Relaxed structures: P21/c MoO2(010) on P4/mcc TaTe4(100)

5 cells of MoO2(010) on 3 of TaTe4(100), with [201] along [011]; the film is strained by +2.3% and −2.1% in the plane and +0.0% along its normal. The learned potential PET-MAD placed the film on the substrate, for up to three pairs of terminations. DFT then relaxed up to 6 Å on each side of the interface, with the rest of the substrate held and the rest of the film rigid, and the same atoms of each slab alone.

The interface (50 Mo, 100 O, 12 Ta and 48 Te atoms), relaxed in r2SCAN+rVV10:
210
Lattice="6.5517 6.8657 0 -13.1033 6.8657 0 0 0 40.32" pbc="T T F"
Te -5.926 3.435 7.446
Te 0.626 3.435 7.446
Te -7.179 6.869 7.444
Te -0.628 6.869 7.444
Te 5.924 6.869 7.444
Te -5.926 10.301 7.446
Te -2.089 3.437 8.553
Te -11.018 6.869 8.557
Te -4.467 6.869 8.557
Te 2.085 6.869 8.557
Te -8.64 10.303 8.553
Te -2.089 10.303 8.553
Ta -6.555 5.157 9.648
Ta -0.003 5.157 9.648
Ta -6.555 12.023 9.648
Ta -0.001 1.724 9.65
Ta -6.553 8.59 9.65
Ta -0.001 8.59 9.65
Te -4.4 3.44 10.521
Te 2.152 3.44 10.521
Te -8.705 6.871 10.525
Te -2.153 6.871 10.525
Te 4.398 6.871 10.525
Te -4.4 10.306 10.521
Te -12.079 6.868 11.75
Te -5.528 6.868 11.75
Te 1.024 6.868 11.75
Te -1.027 3.436 11.752
Te -7.579 10.302 11.752
Te -1.027 10.301 11.752
Te -5.601 3.375 13.867
Te 0.918 3.477 13.943
Te -7.486 6.794 13.921
Te -0.956 6.886 13.873
Te 5.553 6.912 13.864
Te -5.609 10.313 13.904
Te -4.319 6.756 15.047
Te -2.228 3.524 15.059
Te 2.117 6.819 15.12
Te -2.136 10.312 15.12
Te -10.977 7.028 15.379
Te -8.711 10.179 15.369
Ta -6.59 12.11 15.929
Ta -0.148 1.901 16.043
Ta -6.429 8.361 15.996
Ta -0.01 8.554 16.017
Ta -6.446 5 16.054
Ta -0.121 5.242 16.078
Te -4.436 10.289 16.948
Te 4.362 6.898 16.996
Te -4.396 3.328 17.054
Te -2.185 6.944 17.071
Te -8.324 6.735 17.338
Te 1.755 3.534 17.366
Te -12.061 6.881 17.947
Te -7.587 10.28 17.898
Te -0.865 3.527 18.308
Te -5.732 6.787 18.259
Te 0.571 6.929 18.258
Te -0.548 10.225 18.267
O -3.952 3.692 20.327
O -8.401 4.989 20.428
O 1.613 4.963 20.418
O -3.156 6.344 20.391
O -7.794 7.808 20.422
O -2.563 9.169 20.376
O -6.478 13.261 20.41
O 0.961 2.084 20.477
O -6.966 10.421 20.464
O 2.636 7.583 20.8
Mo -4.41 2.395 21.562
Mo 0.751 3.664 21.669
Mo -3.721 5.055 21.734
Mo -8.449 6.467 21.695
Mo -3.191 7.832 21.661
Mo -2.425 10.508 21.74
Mo -7.125 11.951 21.703
Mo 0.215 0.891 21.786
Mo 1.592 6.254 21.758
Mo -7.663 9.138 21.781
O 0.702 8.011 22.334
O -0.733 2.516 22.365
O -9.896 5.281 22.389
O -0.033 5.392 22.426
O -4.613 6.67 22.428
O -8.604 10.791 22.367
O -5.25 4.082 22.482
O 5.167 6.795 22.452
O -9.242 8.176 22.453
O -3.97 9.535 22.458
O 1.935 3.301 23.046
O -7.231 6.067 23.01
O -1.951 7.439 22.969
O -1.13 10.1 23.026
O -5.923 11.553 23.027
O -3.333 1.984 23.061
O -2.451 4.629 23.059
O -11.641 7.341 23.105
O -6.396 8.724 23.084
O 2.753 5.941 23.157
Mo -1.824 2.813 24.049
Mo -0.468 8.284 24.014
Mo 3.431 4.154 24.079
Mo -6.416 4.541 24.09
Mo -1.178 5.928 24.089
Mo -5.743 6.908 24.069
Mo 4.038 7.315 24.105
Mo -10.365 8.66 24.128
Mo -5.118 10.032 24.117
Mo -4.428 12.394 24.072
O -0.518 4.152 24.937
O 4.726 5.528 24.948
O 0.8 9.64 24.944
O -9.69 6.886 24.957
O -4.456 8.27 24.964
O -1.031 1.274 25.068
O -4.956 5.384 25.082
O 0.304 6.761 25.058
O -8.879 9.492 25.079
O -3.644 10.869 25.083
O -1.683 8.821 25.429
O -2.995 3.34 25.468
O 2.255 4.694 25.48
O -7.73 4.836 25.542
O -2.478 6.215 25.527
O -6.93 7.451 25.461
O -6.421 10.332 25.548
O -5.615 12.941 25.466
O 1.441 2.09 25.557
O 2.755 7.586 25.559
Mo 0.213 0.738 26.534
Mo -4.476 2.485 26.452
Mo 0.765 3.858 26.452
Mo -3.718 4.857 26.534
Mo 1.524 6.231 26.534
Mo -8.407 6.605 26.452
Mo -3.166 7.978 26.452
Mo -7.649 8.977 26.534
Mo -2.407 10.35 26.534
Mo -7.097 12.097 26.452
O -0.423 2.497 27.475
O -9.596 5.243 27.475
O -4.354 6.616 27.475
O 0.887 7.99 27.475
O -8.285 10.736 27.475
O -5.166 4.007 27.559
O 0.075 5.38 27.559
O 5.316 6.754 27.559
O -9.098 8.127 27.559
O -3.856 9.5 27.559
O -3.21 1.958 27.88
O 2.031 3.331 27.88
O -7.141 6.077 27.88
O -1.899 7.45 27.88
O -5.83 11.57 27.88
O -2.405 4.547 27.993
O 2.837 5.92 27.993
O -11.577 7.293 27.993
O -6.335 8.666 27.993
O -1.094 10.039 27.993
Mo -1.759 2.8 28.878
Mo 3.482 4.173 28.878
Mo -6.415 4.539 28.937
Mo -1.174 5.912 28.937
Mo -5.69 6.919 28.878
Mo 4.068 7.285 28.937
Mo -0.449 8.292 28.878
Mo -10.346 8.658 28.937
Mo -5.105 10.031 28.937
Mo -4.38 12.412 28.878
O -0.548 4.172 29.935
O 4.693 5.545 29.935
O -9.721 6.919 29.935
O -4.479 8.292 29.935
O 0.762 9.665 29.935
O -1.048 1.255 30.009
O -4.979 5.374 30.009
O 0.262 6.747 30.009
O -8.91 9.494 30.009
O -3.669 10.867 30.009
O -2.981 3.314 30.405
O 2.261 4.688 30.405
O -6.912 7.434 30.405
O -1.67 8.807 30.405
O -5.601 12.926 30.405
O 1.511 2.077 30.487
O -7.661 4.823 30.487
O -2.42 6.196 30.487
O 2.821 7.569 30.487
O -6.351 10.316 30.487
Mo -4.521 2.407 31.256
Mo 0.721 3.78 31.256
Mo -8.452 6.527 31.256
Mo -3.21 7.9 31.256
Mo -7.141 12.019 31.256
Mo 0.154 0.785 31.364
Mo -3.777 4.904 31.364
Mo 1.464 6.277 31.364
Mo -7.708 9.024 31.364
Mo -2.467 10.397 31.364
O -0.119 2.43 32.341
O -9.291 5.177 32.341
O -4.05 6.55 32.341
O 1.192 7.923 32.341
O -7.981 10.669 32.341
O -4.239 3.626 32.697
O 1.002 4.999 32.697
O -8.17 7.745 32.697
O -2.929 9.118 32.697
O -6.86 13.238 32.697

The strained slab of P21/c MoO2(010) alone (50 Mo and 100 O atoms), relaxed in r2SCAN+rVV10:
150
Lattice="6.5517 6.8657 0 -13.1033 6.8657 0 0 0 25.6" pbc="T T F"
O -4.275 3.671 6.608
O 0.967 5.043 6.608
O -8.203 7.789 6.608
O -2.963 9.163 6.608
O -6.894 13.282 6.608
O 1.165 2.023 7.077
O -8.011 4.77 7.074
O -2.765 6.142 7.078
O 2.476 7.516 7.078
O -6.697 10.262 7.076
Mo 0.682 3.683 7.867
Mo -8.491 6.43 7.868
Mo -3.248 7.803 7.866
Mo 1.993 9.176 7.866
Mo -7.179 11.922 7.866
Mo 0.147 0.711 8.04
Mo -3.784 4.83 8.04
Mo 1.457 6.203 8.04
Mo -7.715 8.95 8.04
Mo -2.473 10.323 8.04
O -0.694 2.394 8.732
O -4.625 6.514 8.731
O 0.616 7.887 8.732
O -8.556 10.633 8.731
O -3.315 12.007 8.732
O -5.316 3.947 8.912
O -0.075 5.321 8.912
O 5.166 6.694 8.912
O -9.248 8.067 8.911
O -4.006 9.441 8.912
O -3.405 1.869 9.345
O 1.837 3.242 9.345
O -7.335 5.988 9.344
O -2.095 7.361 9.345
O -6.026 11.481 9.345
O -2.531 4.432 9.374
O 2.711 5.805 9.374
O -11.703 7.179 9.374
O -6.461 8.552 9.373
O -1.22 9.925 9.373
Mo -1.917 2.685 10.357
Mo 3.325 4.058 10.357
Mo -6.551 4.44 10.395
Mo -1.31 5.813 10.395
Mo -5.847 6.804 10.357
Mo 3.931 7.187 10.395
Mo -0.606 8.177 10.357
Mo -10.482 8.56 10.395
Mo -5.241 9.933 10.395
Mo -4.537 12.297 10.357
O -0.655 4.04 11.274
O 4.586 5.413 11.274
O -9.828 6.786 11.274
O -4.587 8.159 11.274
O 0.655 9.532 11.274
O -1.166 1.156 11.41
O -5.097 5.276 11.41
O 0.145 6.649 11.41
O -9.027 9.395 11.41
O -3.787 10.768 11.411
O 1.304 1.977 11.847
O -3.126 3.217 11.762
O 2.115 4.59 11.762
O -7.868 4.723 11.847
O -2.627 6.096 11.848
O -7.057 7.336 11.761
O 2.615 7.469 11.847
O -1.816 8.71 11.762
O -6.558 10.215 11.847
O -5.747 12.829 11.762
Mo 0.089 0.625 12.838
Mo 0.64 3.745 12.756
Mo -3.842 4.744 12.838
Mo 1.399 6.117 12.838
Mo -8.532 6.491 12.756
Mo -3.291 7.864 12.756
Mo -7.773 8.864 12.838
Mo 1.951 9.238 12.756
Mo -2.532 10.237 12.838
Mo -7.222 11.984 12.756
O -0.548 2.384 13.779
O -9.72 5.13 13.779
O -4.479 6.503 13.779
O 0.762 7.876 13.779
O -8.41 10.623 13.779
O -5.291 3.894 13.863
O -0.05 5.267 13.863
O 5.191 6.64 13.863
O -9.222 8.014 13.863
O -3.981 9.387 13.863
O -3.335 1.845 14.184
O 1.907 3.218 14.184
O -7.266 5.964 14.184
O -2.024 7.337 14.184
O -5.955 11.457 14.184
O -2.529 4.433 14.298
O 2.712 5.807 14.298
O -11.702 7.18 14.298
O -6.46 8.553 14.298
O -1.219 9.926 14.298
Mo -1.884 2.686 15.182
Mo 3.358 4.06 15.182
Mo -6.54 4.425 15.242
Mo -1.298 5.798 15.242
Mo -5.815 6.806 15.182
Mo 3.943 7.172 15.242
Mo -0.573 8.179 15.182
Mo -10.471 8.545 15.242
Mo -5.229 9.918 15.242
Mo -4.504 12.298 15.182
O -0.673 4.059 16.24
O 4.568 5.432 16.24
O -9.845 6.805 16.24
O -4.604 8.178 16.24
O 0.637 9.552 16.24
O -1.173 1.141 16.314
O -5.104 5.261 16.314
O 0.137 6.634 16.314
O -9.035 9.38 16.314
O -3.794 10.753 16.314
O -3.106 3.201 16.71
O 2.136 4.574 16.71
O -7.036 7.32 16.71
O -1.795 8.694 16.71
O -5.726 12.813 16.71
O 1.386 1.964 16.792
O -7.786 4.71 16.792
O -2.545 6.083 16.792
O 2.697 7.456 16.792
O -6.476 10.202 16.792
Mo 0.596 3.667 17.56
Mo -8.576 6.413 17.56
Mo -3.335 7.787 17.56
Mo 1.906 9.16 17.56
Mo -7.266 11.906 17.56
Mo 0.029 0.671 17.668
Mo -3.902 4.791 17.668
Mo 1.34 6.164 17.668
Mo -7.833 8.91 17.668
Mo -2.591 10.284 17.668
O -0.243 2.317 18.646
O -9.416 5.063 18.646
O -4.174 6.437 18.646
O 1.067 7.81 18.646
O -8.105 10.556 18.646
O -4.364 3.513 19.002
O 0.877 4.886 19.002
O -8.295 7.632 19.002
O -3.054 9.005 19.002
O -6.984 13.125 19.002
